Relaxed structures from a DFT study of these cases:
- the reaction O-H* + Mo(NtBu)2(NMe2)2 → O-Mo(NtBu)(NHtBu)(NMe2)2* (Mo(NtBu)2(NMe2)2 = bis(tert-butylimido)bis(dimethylamido)molybdenum) on amorphous SiO2 with 4.1 OH per nm²
- the reaction O-H* + Mo(NtBu)2(NMe2)2 → O-Mo(NtBu)2(NMe2)* + HNMe2 (Mo(NtBu)2(NMe2)2 = bis(tert-butylimido)bis(dimethylamido)molybdenum) on amorphous SiO2 with 4.1 OH per nm²
- bis(tert-butylimido)bis(dimethylamido)molybdenum adsorbed on amorphous SiO2 with 4.1 OH per nm²

They can include metastable forms and reference structures, such as a clean host or a free molecule. Learned potentials proposed many of the starting structures, and made any amorphous part.

A slab (H12O60Si29), relaxed in r2SCAN+rVV10 with the first 34 atoms held:
101
Lattice="12.0481 0 0 -0.1842 12.0409 0 0 0 32.5" pbc="T T F"
H 6.495 8.504 6
H 1.397 2.37 6.221
H 5.891 4.253 6.189
H 11.44 11.547 6.236
O 0.269 11.59 6.618
O 0.771 2.226 6.933
O 8.161 3.645 7.092
H 10.634 4.226 7.212
Si 6.606 3.958 7.436
Si 6.571 8.685 7.449
Si 0.771 0.764 7.654
O 7.192 10.182 7.744
H 2.94 4.14 7.884
Si 9.444 3.98 8.027
O 5.941 2.668 8.148
O 7.549 7.546 8.092
O 5.076 8.57 8.086
O 2.237 0.405 8.21
O 6.488 5.182 8.481
O 9.145 0.083 8.704
O 11.695 0.874 8.784
O 9.067 5.368 8.81
O 3.884 10.753 8.875
O 9.703 2.679 8.951
Si 7.654 6.183 8.968
Si 7.948 10.878 9
Si 3.326 0.06 9.346
Si 10.2 1.178 9.301
Si 4.285 9.267 9.312
O 8.806 9.659 9.647
O 2.968 8.441 9.835
O 6.863 11.426 10.101
O 5.329 9.28 10.562
O 2.308 11.819 10.685
Si 3.013 4.295 9.33
O 3.014 5.892 9.455
O 4.472 1.164 9.661
Si 5.366 2.515 9.669
O 4.382 3.746 9.988
O 1.804 3.599 10.16
O 7.322 6.42 10.536
Si 2.854 7.019 10.569
O 6.531 2.627 10.807
O 10.348 1.09 10.902
Si 9.199 9.473 11.214
O 1.41 6.781 11.275
O 10.687 9.992 11.495
O 11.73 3.265 11.562
O 4.137 7.026 11.573
Si 1.298 3.307 11.674
O 9 7.961 11.715
Si 7.107 11.489 11.705
O 9.046 3.175 11.784
Si 10.452 2.35 11.923
Si 4.96 8.401 11.91
O 7.958 0.863 12.038
Si 7.608 2.437 12.01
Si 7.654 7.085 11.965
Si 2.016 0.28 12.143
O 8.185 10.366 12.103
O 1.954 1.914 12.22
O 0.34 11.779 12.371
O 6.407 8 12.489
O 1.686 4.569 12.654
Si 1.178 6.121 12.742
O 5.865 11.316 12.727
O 3.962 9.255 12.845
Si 11.434 10.568 12.806
O 7.936 6.052 13.17
O 11.712 6.148 13.342
O 2.771 11.622 13.269
O 10.72 1.807 13.412
O 0.235 9.306 13.354
O 7.123 2.765 13.519
O 1.966 7.167 13.717
O 10.378 11.216 13.875
Si 3.372 10.274 13.956
Si 1.176 8.452 14.366
Si 5.951 11.278 14.379
Si 10.287 0.676 14.482
H 8.021 10.426 14.521
Si 8.231 6.466 14.728
O 8.731 0.935 14.808
Si 11.194 6.612 14.831
O 9.701 7.184 14.754
O 6.212 0.734 14.943
Si 7.371 1.854 14.868
O 2.284 9.497 14.882
O 7.135 10.271 14.868
O 4.576 10.667 14.938
H 7.028 8.349 15.134
O 7.108 7.411 15.365
O 0.153 7.756 15.421
O 8.338 5.115 15.631
O 11.188 0.813 15.818
O 11.115 5.322 15.831
H 9.241 4.938 15.938
H 11.899 4.797 16
H 7.528 3.704 16.06
O 7.324 2.756 16.182
H 10.763 1.145 16.61

A slab (H12O60Si29), relaxed in r2SCAN+rVV10 with the first 34 atoms held:
101
Lattice="12.0481 0 0 -0.1842 12.0409 0 0 0 32.5" pbc="T T F"
H 6.495 8.504 6
H 1.397 2.37 6.221
H 5.891 4.253 6.189
H 11.44 11.547 6.236
O 0.269 11.59 6.618
O 0.771 2.226 6.933
O 8.161 3.645 7.092
H 10.634 4.226 7.212
Si 6.606 3.958 7.436
Si 6.571 8.685 7.449
Si 0.771 0.764 7.654
O 7.192 10.182 7.744
H 2.94 4.14 7.884
Si 9.444 3.98 8.027
O 5.941 2.668 8.148
O 7.549 7.546 8.092
O 5.076 8.57 8.086
O 2.237 0.405 8.21
O 6.488 5.182 8.481
O 9.145 0.083 8.704
O 11.695 0.874 8.784
O 9.067 5.368 8.81
O 3.884 10.753 8.875
O 9.703 2.679 8.951
Si 7.654 6.183 8.968
Si 7.948 10.878 9
Si 3.326 0.06 9.346
Si 10.2 1.178 9.301
Si 4.285 9.267 9.312
O 8.806 9.659 9.647
O 2.968 8.441 9.835
O 6.863 11.426 10.101
O 5.329 9.28 10.562
O 2.308 11.819 10.685
Si 3.018 4.295 9.329
O 3.018 5.892 9.453
O 4.471 1.164 9.661
Si 5.367 2.514 9.67
O 4.386 3.747 9.988
O 1.809 3.597 10.157
O 7.323 6.418 10.537
Si 2.855 7.018 10.567
O 6.53 2.624 10.81
O 10.351 1.094 10.902
Si 9.195 9.473 11.216
O 1.409 6.778 11.27
O 11.73 3.275 11.548
O 10.681 9.996 11.503
O 4.136 7.026 11.574
Si 1.298 3.308 11.669
O 9.001 7.96 11.716
Si 7.106 11.492 11.704
O 9.044 3.18 11.779
Si 10.453 2.362 11.913
Si 4.96 8.4 11.91
O 7.964 0.862 12.035
Si 7.609 2.435 12.01
Si 7.655 7.082 11.966
Si 2.01 0.279 12.142
O 8.178 10.362 12.104
O 1.948 1.913 12.218
O 0.333 11.782 12.371
O 6.407 7.998 12.489
O 1.686 4.568 12.651
Si 1.177 6.119 12.737
O 5.862 11.324 12.724
O 3.964 9.254 12.847
Si 11.426 10.574 12.814
O 7.939 6.052 13.173
O 11.71 6.14 13.337
O 2.762 11.618 13.269
O 10.729 1.829 13.405
O 0.226 9.312 13.365
O 7.131 2.76 13.522
O 1.961 7.169 13.711
O 10.369 11.224 13.883
Si 3.369 10.272 13.957
Si 1.171 8.449 14.366
Si 5.95 11.279 14.377
Si 10.3 0.701 14.472
H 8.009 10.409 14.472
Si 8.231 6.468 14.732
O 8.741 0.93 14.806
Si 11.193 6.598 14.828
O 9.702 7.183 14.761
O 6.222 0.73 14.948
Si 7.382 1.851 14.873
O 2.281 9.492 14.883
O 7.135 10.266 14.854
O 4.573 10.672 14.937
H 7.031 8.355 15.129
O 7.109 7.417 15.362
O 0.149 7.747 15.419
O 8.331 5.12 15.639
O 11.244 0.957 15.762
H 11.809 4.642 15.82
O 11.112 5.302 15.817
H 9.237 4.932 15.933
H 7.53 3.702 16.067
O 7.322 2.754 16.184
H 11.031 0.525 16.589

A slab (C10H35MoN3O60Si29), relaxed in r2SCAN+rVV10 with the first 34 atoms held:
138
Lattice="12.0481 0 0 -0.1842 12.0409 0 0 0 32.5" pbc="T T F"
H 6.495 8.504 6
H 1.397 2.37 6.221
H 5.891 4.253 6.189
H 11.44 11.547 6.236
O 0.269 11.59 6.618
O 0.771 2.226 6.933
O 8.161 3.645 7.092
H 10.634 4.226 7.212
Si 6.606 3.958 7.436
Si 6.571 8.685 7.449
Si 0.771 0.764 7.654
O 7.192 10.182 7.744
H 2.94 4.14 7.884
Si 9.444 3.98 8.027
O 5.941 2.668 8.148
O 7.549 7.546 8.092
O 5.076 8.57 8.086
O 2.237 0.405 8.21
O 6.488 5.182 8.481
O 9.145 0.083 8.704
O 11.695 0.874 8.784
O 9.067 5.368 8.81
O 3.884 10.753 8.875
O 9.703 2.679 8.951
Si 7.654 6.183 8.968
Si 7.948 10.878 9
Si 3.326 0.06 9.346
Si 10.2 1.178 9.301
Si 4.285 9.267 9.312
O 8.806 9.659 9.647
O 2.968 8.441 9.835
O 6.863 11.426 10.101
O 5.329 9.28 10.562
O 2.308 11.819 10.685
Si 3.022 4.297 9.327
O 3.041 5.894 9.444
O 4.473 1.161 9.66
Si 5.368 2.511 9.671
O 4.386 3.742 9.991
O 1.808 3.61 10.154
O 7.316 6.418 10.534
Si 2.863 7.015 10.561
O 6.526 2.614 10.817
O 10.345 1.095 10.903
O 1.415 6.773 11.25
Si 9.192 9.47 11.217
O 11.723 3.277 11.531
O 10.674 9.998 11.509
O 4.139 7.027 11.575
Si 1.289 3.313 11.662
O 8.999 7.955 11.71
Si 7.104 11.489 11.706
O 9.036 3.182 11.772
Si 10.448 2.366 11.911
Si 4.964 8.399 11.911
O 7.965 0.857 12.05
Si 7.609 2.431 12.016
Si 7.654 7.08 11.962
Si 1.999 0.279 12.136
O 8.166 10.351 12.104
O 1.944 1.915 12.201
O 0.32 11.793 12.373
O 6.41 7.997 12.493
O 1.671 4.572 12.648
Si 1.162 6.125 12.718
O 5.858 11.331 12.729
Si 11.412 10.585 12.822
O 3.978 9.249 12.862
O 7.929 6.042 13.164
O 11.684 6.193 13.269
O 2.749 11.601 13.256
O 10.722 1.847 13.406
O 0.222 9.332 13.377
O 7.138 2.757 13.532
O 1.951 7.172 13.696
O 10.348 11.235 13.88
Si 3.36 10.266 13.958
Si 1.157 8.444 14.362
Si 5.947 11.28 14.379
Si 10.336 0.712 14.492
H 8.002 10.397 14.507
Si 8.24 6.453 14.719
O 9.696 7.191 14.725
H 2.57 2.866 14.818
Si 11.185 6.576 14.79
O 8.781 0.978 14.854
Si 7.402 1.857 14.886
O 2.283 9.475 14.889
O 7.116 10.252 14.861
O 4.556 10.7 14.94
O 6.249 0.726 14.967
H 1.788 1.288 15.022
H 7 8.299 15.135
H 3.507 1.481 15.409
C 2.531 1.969 15.439
O 7.105 7.368 15.386
O 0.137 7.727 15.408
O 8.373 5.104 15.627
O 11.163 5.233 15.675
O 11.299 0.805 15.774
H 9.305 4.87 15.784
H 11.734 1.642 16.045
H 7.545 3.713 16.06
O 7.288 2.777 16.192
C 2.165 2.327 16.879
N 0.849 2.954 16.865
H 3.279 4.18 16.857
H 2.426 7.364 17.143
H 1.322 0.371 17.319
Mo 11.904 4.359 17.27
H 4.192 2.787 17.454
C 3.214 3.272 17.458
H 3.035 0.547 17.735
C 2.068 1.054 17.729
H 3.39 6.169 18.026
H 10.653 1.641 18.106
C 2.695 7.001 18.136
H 0.192 8.147 18.09
N 0.745 5.552 18.16
H 8.971 2.163 18.3
N 10.372 3.717 18.268
H 2.959 3.552 18.482
C 10.005 2.352 18.61
H 8.495 4.538 18.711
H 9.814 5.714 18.651
H 3.202 7.807 18.67
H 1.793 1.301 18.756
C 1.441 6.573 18.904
C 9.55 4.7 18.958
C 0.494 7.769 19.067
H 11.65 7.475 19.623
H 0.995 8.571 19.613
H 10.075 2.199 19.695
H 9.671 4.621 20.046
H 2.482 5.147 20.166
C 1.818 6.005 20.275
H 0.924 5.687 20.815
H 2.33 6.767 20.865

A slab (C10H35MoN3O60Si29), relaxed in r2SCAN+rVV10 with the first 34 atoms held:
138
Lattice="12.0481 0 0 -0.1842 12.0409 0 0 0 32.5" pbc="T T F"
H 6.495 8.504 6
H 1.397 2.37 6.221
H 5.891 4.253 6.189
H 11.44 11.547 6.236
O 0.269 11.59 6.618
O 0.771 2.226 6.933
O 8.161 3.645 7.092
H 10.634 4.226 7.212
Si 6.606 3.958 7.436
Si 6.571 8.685 7.449
Si 0.771 0.764 7.654
O 7.192 10.182 7.744
H 2.94 4.14 7.884
Si 9.444 3.98 8.027
O 5.941 2.668 8.148
O 7.549 7.546 8.092
O 5.076 8.57 8.086
O 2.237 0.405 8.21
O 6.488 5.182 8.481
O 9.145 0.083 8.704
O 11.695 0.874 8.784
O 9.067 5.368 8.81
O 3.884 10.753 8.875
O 9.703 2.679 8.951
Si 7.654 6.183 8.968
Si 7.948 10.878 9
Si 3.326 0.06 9.346
Si 10.2 1.178 9.301
Si 4.285 9.267 9.312
O 8.806 9.659 9.647
O 2.968 8.441 9.835
O 6.863 11.426 10.101
O 5.329 9.28 10.562
O 2.308 11.819 10.685
Si 3.023 4.297 9.327
O 3.042 5.895 9.443
O 4.473 1.161 9.66
Si 5.368 2.511 9.671
O 4.387 3.742 9.991
O 1.808 3.611 10.155
O 7.316 6.417 10.534
Si 2.863 7.015 10.561
O 6.526 2.613 10.817
O 10.345 1.094 10.903
O 1.416 6.772 11.25
Si 9.193 9.47 11.216
O 11.724 3.276 11.53
O 10.675 9.998 11.509
O 4.139 7.027 11.575
Si 1.29 3.313 11.663
O 8.999 7.955 11.71
Si 7.104 11.489 11.706
O 9.037 3.182 11.771
Si 10.448 2.366 11.911
Si 4.963 8.399 11.911
Si 7.61 2.431 12.016
Si 7.654 7.08 11.962
Si 2 0.279 12.136
O 7.965 0.857 12.05
O 8.167 10.351 12.104
O 1.945 1.914 12.201
O 0.321 11.792 12.374
O 6.409 7.998 12.492
O 1.671 4.571 12.649
Si 1.161 6.125 12.718
O 5.859 11.329 12.729
Si 11.412 10.584 12.822
O 3.977 9.249 12.861
O 7.926 6.044 13.166
O 11.683 6.193 13.269
O 2.75 11.602 13.257
O 10.721 1.847 13.405
O 0.221 9.33 13.377
O 7.142 2.758 13.532
O 1.95 7.171 13.696
O 10.347 11.235 13.879
Si 3.361 10.267 13.958
Si 1.157 8.444 14.362
Si 5.947 11.28 14.379
Si 10.337 0.712 14.492
H 8.006 10.406 14.521
Si 8.237 6.459 14.719
O 9.694 7.195 14.723
H 2.546 2.898 14.809
Si 11.183 6.578 14.789
O 8.783 0.978 14.857
Si 7.404 1.857 14.886
O 2.282 9.476 14.888
O 7.117 10.254 14.863
O 4.557 10.697 14.941
O 6.25 0.727 14.966
H 1.781 1.313 15.021
H 7.005 8.311 15.138
H 3.5 1.522 15.394
C 2.52 2.002 15.431
O 7.104 7.378 15.384
O 0.137 7.726 15.408
O 8.366 5.112 15.632
O 11.154 5.236 15.676
O 11.305 0.803 15.771
H 9.298 4.876 15.787
H 11.733 1.642 16.046
H 7.544 3.715 16.06
O 7.291 2.778 16.192
H 3.25 4.229 16.83
C 2.163 2.36 16.875
N 0.838 2.969 16.87
H 2.368 7.39 17.187
H 1.342 0.401 17.337
Mo 11.877 4.362 17.278
H 4.188 2.854 17.434
C 3.202 3.325 17.439
H 3.06 0.589 17.723
C 2.09 1.09 17.731
H 10.621 1.634 18.088
H 3.337 6.208 18.082
H 0.113 8.145 18.114
N 0.699 5.559 18.181
C 2.63 7.032 18.183
H 8.938 2.154 18.277
N 10.339 3.709 18.259
H 2.95 3.609 18.462
C 9.97 2.342 18.592
H 9.771 5.703 18.647
H 8.457 4.522 18.698
H 3.12 7.845 18.723
H 1.831 1.34 18.762
C 9.511 4.687 18.949
C 1.374 6.586 18.937
C 0.41 7.769 19.093
H 11.565 7.462 19.64
H 0.895 8.576 19.646
H 10.036 2.184 19.676
H 9.627 4.605 20.037
H 2.42 5.168 20.203
C 1.744 6.016 20.309
H 0.85 5.685 20.838
H 2.241 6.783 20.907

A slab (C12H42MoN4O60Si29), relaxed in r2SCAN+rVV10 with the first 34 atoms held:
148
Lattice="12.0481 0 0 -0.1842 12.0409 0 0 0 32.5" pbc="T T F"
H 6.495 8.504 6
H 1.397 2.37 6.221
H 5.891 4.253 6.189
H 11.44 11.547 6.236
O 0.269 11.59 6.618
O 0.771 2.226 6.933
O 8.161 3.645 7.092
H 10.634 4.226 7.212
Si 6.606 3.958 7.436
Si 6.571 8.685 7.449
Si 0.771 0.764 7.654
O 7.192 10.182 7.744
H 2.94 4.14 7.884
Si 9.444 3.98 8.027
O 5.941 2.668 8.148
O 7.549 7.546 8.092
O 5.076 8.57 8.086
O 2.237 0.405 8.21
O 6.488 5.182 8.481
O 9.145 0.083 8.704
O 11.695 0.874 8.784
O 9.067 5.368 8.81
O 3.884 10.753 8.875
O 9.703 2.679 8.951
Si 7.654 6.183 8.968
Si 7.948 10.878 9
Si 3.326 0.06 9.346
Si 10.2 1.178 9.301
Si 4.285 9.267 9.312
O 8.806 9.659 9.647
O 2.968 8.441 9.835
O 6.863 11.426 10.101
O 5.329 9.28 10.562
O 2.308 11.819 10.685
Si 3.022 4.299 9.329
O 3.03 5.894 9.462
O 4.47 1.163 9.66
Si 5.366 2.512 9.667
O 4.386 3.744 9.993
O 1.808 3.601 10.148
O 7.309 6.422 10.531
Si 2.852 7.021 10.574
O 6.531 2.609 10.8
O 10.356 1.099 10.901
Si 9.186 9.469 11.22
O 1.406 6.783 11.27
O 11.723 3.298 11.528
O 10.666 9.997 11.528
O 4.128 7.037 11.59
O 9.042 3.189 11.743
Si 1.288 3.322 11.657
O 8.994 7.954 11.709
Si 7.107 11.496 11.704
Si 10.451 2.379 11.9
Si 4.965 8.406 11.916
O 7.976 0.861 12.044
Si 7.618 2.435 11.995
Si 7.654 7.072 11.964
Si 1.989 0.28 12.133
O 8.16 10.351 12.106
O 1.923 1.915 12.2
O 0.314 11.788 12.368
O 6.405 7.984 12.503
O 1.693 4.577 12.639
Si 1.171 6.128 12.742
O 5.854 11.34 12.717
Si 11.403 10.591 12.837
O 3.989 9.27 12.866
O 7.941 6.018 13.144
O 11.715 6.154 13.344
O 2.741 11.625 13.267
O 10.721 1.859 13.395
O 0.214 9.345 13.405
O 7.135 2.791 13.49
H 5.184 4.517 13.497
H 3.936 2.365 13.73
O 1.964 7.19 13.701
O 10.342 11.262 13.892
Si 3.367 10.288 13.96
Si 1.165 8.457 14.379
Si 5.952 11.316 14.367
Si 10.301 0.74 14.483
C 4.877 4.738 14.527
H 3.941 5.315 14.486
H 8.001 10.414 14.518
H 2.699 3.145 14.728
Si 8.291 6.359 14.711
O 9.71 7.169 14.724
C 3.682 2.652 14.758
O 6.252 0.77 14.918
O 8.769 1.062 14.868
Si 7.373 1.944 14.888
Si 11.204 6.576 14.858
O 2.295 9.493 14.891
O 7.112 10.288 14.871
O 4.56 10.738 14.94
H 5.633 5.377 14.983
H 7.044 8.198 15.141
H 3.605 1.731 15.34
N 4.71 3.515 15.282
O 7.151 7.274 15.406
O 0.162 7.74 15.434
O 8.557 5.019 15.554
H 7.966 4.202 15.71
O 11.286 0.822 15.769
H 10.33 4.933 15.935
O 11.232 5.302 15.855
O 7.291 2.927 16.131
H 2.212 5.051 16.059
H 11.334 1.662 16.232
H 1.603 2.76 16.872
C 2.195 5.459 17.072
H 2.951 6.241 17.14
Mo 5.279 3.365 17.152
H 1.212 5.896 17.244
H 7.421 4.479 17.593
H 5.806 7.247 17.609
H 4.084 11.79 17.612
H 6.505 11.926 17.562
N 5.376 1.515 17.744
H 3.297 1.213 17.794
H 7.475 1.441 17.883
C 1.452 3.202 17.858
H 0.44 3.611 17.902
N 3.791 3.847 17.912
N 6.481 4.654 17.931
C 4.215 0.726 18.109
C 6.605 0.831 18.112
C 2.453 4.345 18.096
H 8.184 6.697 18.093
H 4.497 6.428 18.475
H 1.554 2.426 18.618
C 5.508 6.819 18.567
C 6.468 5.703 18.967
C 7.889 6.265 19.052
H 4.175 0.555 19.194
H 6.6 0.597 19.184
H 8.601 5.48 19.32
H 5.503 7.606 19.325
C 2.276 4.874 19.524
H 1.243 5.194 19.668
H 2.928 5.726 19.715
H 7.942 7.045 19.813
H 5.074 4.64 20.235
H 2.505 4.092 20.251
C 6.062 5.095 20.311
H 6.774 4.323 20.609
H 6.035 5.863 21.087

A slab (C12H42MoN4O60Si29), relaxed in r2SCAN+rVV10 with the first 34 atoms held:
148
Lattice="12.0481 0 0 -0.1842 12.0409 0 0 0 32.5" pbc="T T F"
H 6.495 8.504 6
H 1.397 2.37 6.221
H 5.891 4.253 6.189
H 11.44 11.547 6.236
O 0.269 11.59 6.618
O 0.771 2.226 6.933
O 8.161 3.645 7.092
H 10.634 4.226 7.212
Si 6.606 3.958 7.436
Si 6.571 8.685 7.449
Si 0.771 0.764 7.654
O 7.192 10.182 7.744
H 2.94 4.14 7.884
Si 9.444 3.98 8.027
O 5.941 2.668 8.148
O 7.549 7.546 8.092
O 5.076 8.57 8.086
O 2.237 0.405 8.21
O 6.488 5.182 8.481
O 9.145 0.083 8.704
O 11.695 0.874 8.784
O 9.067 5.368 8.81
O 3.884 10.753 8.875
O 9.703 2.679 8.951
Si 7.654 6.183 8.968
Si 7.948 10.878 9
Si 3.326 0.06 9.346
Si 10.2 1.178 9.301
Si 4.285 9.267 9.312
O 8.806 9.659 9.647
O 2.968 8.441 9.835
O 6.863 11.426 10.101
O 5.329 9.28 10.562
O 2.308 11.819 10.685
Si 3.015 4.303 9.33
O 3.028 5.897 9.477
O 4.472 1.162 9.662
Si 5.365 2.514 9.668
O 4.376 3.739 9.994
O 1.792 3.616 10.144
O 7.316 6.417 10.536
Si 2.85 7.028 10.586
O 6.528 2.626 10.806
O 10.377 1.108 10.898
Si 9.187 9.461 11.215
O 1.408 6.799 11.291
O 10.678 9.983 11.474
O 11.715 3.308 11.551
O 4.123 7.05 11.605
Si 1.28 3.335 11.655
O 8.999 7.949 11.712
Si 7.122 11.503 11.706
O 9.048 3.19 11.784
Si 10.456 2.371 11.917
Si 4.973 8.412 11.921
O 8.022 0.864 11.965
Si 7.622 2.423 11.992
Si 7.661 7.063 11.974
Si 1.995 0.298 12.125
O 8.165 10.347 12.108
O 1.926 1.93 12.188
O 0.324 11.791 12.341
O 6.412 7.985 12.5
O 1.685 4.585 12.641
Si 1.168 6.137 12.76
Si 11.45 10.552 12.769
O 5.897 11.416 12.767
O 4.015 9.3 12.87
O 7.941 6.017 13.162
O 0.301 9.312 13.278
O 2.755 11.659 13.262
O 10.747 1.812 13.398
O 11.716 6.19 13.361
O 7.115 2.697 13.497
O 1.989 7.172 13.732
H 4.263 2.39 13.831
H 5.447 4.46 13.864
O 10.405 11.17 13.865
Si 3.379 10.322 13.952
H 3.878 5.255 14.11
Si 1.192 8.472 14.344
Si 10.322 0.652 14.433
H 2.685 3.011 14.355
Si 5.963 11.343 14.42
H 7.979 10.392 14.533
C 4.743 4.819 14.621
O 8.752 0.847 14.719
C 3.656 2.655 14.705
Si 8.287 6.378 14.736
O 9.696 7.221 14.713
Si 7.468 1.871 14.893
Si 11.194 6.646 14.867
O 2.291 9.532 14.869
O 7.093 10.267 14.893
O 4.552 10.773 14.953
O 6.267 0.771 15.063
H 7.034 8.225 15.12
H 5.232 5.59 15.214
H 3.52 1.76 15.308
O 7.131 7.301 15.393
O 0.146 7.839 15.404
N 4.33 3.7 15.462
O 8.57 5.08 15.615
O 11.246 0.877 15.747
H 8.088 4.179 15.77
O 11.279 5.419 15.908
H 10.407 4.995 16.018
O 7.603 2.865 16.097
H 3.587 7.431 16.197
H 11.335 0.152 16.367
H 0.567 3.011 16.767
H 5.159 7.777 16.925
C 4.086 7.744 17.115
H 1.564 0.701 17.155
H 6.723 2.909 17.314
Mo 4.284 3.776 17.384
H 3.735 8.746 17.371
H 1.73 6.405 17.591
H 5.461 0.934 17.655
C 0.553 3.159 17.846
N 4.239 5.46 17.838
N 2.941 2.815 17.953
H 0.647 4.225 18.047
C 1.551 0.88 18.231
H 11.634 2.813 18.22
N 6.071 2.881 18.179
C 3.767 6.76 18.246
C 5.92 1.448 18.499
C 1.687 2.381 18.516
C 2.259 6.708 18.496
H 0.61 0.503 18.643
H 2.373 0.325 18.686
H 6.905 1.007 18.682
H 1.893 7.694 18.793
H 6.945 4.632 18.939
C 6.745 3.614 19.265
H 2.027 5.995 19.29
H 5.589 7.178 19.344
H 5.292 1.325 19.381
H 7.691 3.121 19.511
C 4.513 7.159 19.524
H 4.197 8.155 19.842
C 1.698 2.636 20.026
H 6.113 3.639 20.154
H 1.826 3.7 20.228
H 4.301 6.451 20.327
H 2.514 2.09 20.503
H 0.755 2.308 20.471
